Relaxed crystal structures

KSbTe (P21/m), relaxed in r2SCAN+rVV10:
{"group": "P2_1/m", "cell": {"a": 5.234, "b": 4.583, "c": 10.365, "beta": 113.91}, "sites": [["K", "2e", 0.7166, 0.75, 0.3182], ["Sb", "2e", 0.8705, 0.25, 0.0408], ["Te", "2e", 0.2236, 0.25, 0.3242]]}

CsAl3Sb2Te2 (I-4m2), relaxed in r2SCAN+rVV10:
{"group": "I-4m2", "cell": {"a": 4.329, "c": 28.09}, "sites": [["Cs", "2c", 0, 0.5, 0.25], ["Al", "2a", 0, 0, 0], ["Al", "4e", 0, 0, 0.6096], ["Sb", "4f", 0, 0.5, 0.055], ["Te", "4f", 0, 0.5, 0.8351]]}

RbAl3Sb2Te2 (I-4m2), relaxed in r2SCAN+rVV10:
{"group": "I-4m2", "cell": {"a": 4.312, "c": 27.472}, "sites": [["Rb", "2c", 0, 0.5, 0.25], ["Al", "2a", 0, 0, 0], ["Al", "4e", 0, 0, 0.6125], ["Sb", "4f", 0, 0.5, 0.0565], ["Te", "4f", 0, 0.5, 0.8305]]}

CsAl5Sb4Te2 (I-4m2), relaxed in r2SCAN+rVV10:
{"group": "I-4m2", "cell": {"a": 4.341, "c": 40.287}, "sites": [["Cs", "2d", 0, 0.5, 0.75], ["Al", "2a", 0, 0, 0], ["Al", "4e", 0, 0, 0.5765], ["Al", "4e", 0, 0, 0.1526], ["Sb", "4f", 0, 0.5, 0.0382], ["Sb", "4f", 0, 0.5, 0.8853], ["Te", "4f", 0, 0.5, 0.1911]]}

CsAl7Sb4As2Te2 (I-4m2), relaxed in r2SCAN+rVV10:
{"group": "I-4m2", "cell": {"a": 4.244, "c": 51.809}, "sites": [["Cs", "2c", 0, 0.5, 0.25], ["Al", "2a", 0, 0, 0], ["Al", "4e", 0, 0, 0.5609], ["Al", "4e", 0, 0, 0.1215], ["Al", "4e", 0, 0, 0.6732], ["Sb", "4f", 0, 0.5, 0.0304], ["Sb", "4f", 0, 0.5, 0.9088], ["As", "4f", 0, 0.5, 0.1474], ["Te", "4f", 0, 0.5, 0.7964]]}

CsYAl2Sb2Te2 (P-3m1), relaxed in r2SCAN+rVV10:
{"group": "P-3m1", "cell": {"a": 4.385, "c": 16.419}, "sites": [["Y", "1a", 0, 0, 0], ["Cs", "1b", 0, 0, 0.5], ["Te", "2d", "1/3", "2/3", 0.1047], ["Al", "2d", "1/3", "2/3", 0.2692], ["Sb", "2d", "1/3", "2/3", 0.678]]}

CsAl3Sb2Te2 (P42/mmc), relaxed in r2SCAN+rVV10:
{"group": "P4_2/mmc", "cell": {"a": 4.329, "c": 28.035}, "sites": [["Cs", "2d", 0, 0.5, 0.5], ["Al", "2e", 0, 0, 0.25], ["Al", "4h", 0.5, 0.5, 0.3599], ["Sb", "4i", 0, 0.5, 0.3051], ["Te", "4i", 0, 0.5, 0.0847]]}

CsAl3Sb2Te2 (C2/c), relaxed in r2SCAN+rVV10:
{"group": "C2/c", "cell": {"a": 12.103, "b": 12.116, "c": 30.188, "beta": 95.75}, "sites": [["Cs", "8f", 0.202, 0.9374, 0.0577], ["Cs", "8f", 0.9517, 0.6876, 0.0578], ["Al", "8f", 0.1071, 0.0588, 0.198], ["Al", "8f", 0.367, 0.8162, 0.198], ["Al", "8f", 0.8667, 0.8184, 0.1982], ["Al", "8f", 0.1074, 0.5565, 0.1982], ["Al", "8f", 0.8432, 0.0571, 0.1013], ["Al", "8f", 0.5825, 0.8178, 0.1013], ["Sb", "4e", 0, 0.1875, 0.25], ["Sb", "4e", 0, 0.6874, 0.25], ["Sb", "8f", 0.75, 0.9375, 0.2503], ["Sb", "8f", 0.9871, 0.9245, 0.1435], ["Sb", "8f", 0.9597, 0.4505, 0.1435], ["Te", "8f", 0.2201, 0.6905, 0.1468], ["Te", "8f", 0.7283, 0.6844, 0.1468], ["Te", "8f", 0.9497, 0.1874, 0.0484], ["Te", "8f", 0.6997, 0.9374, 0.0484]]}
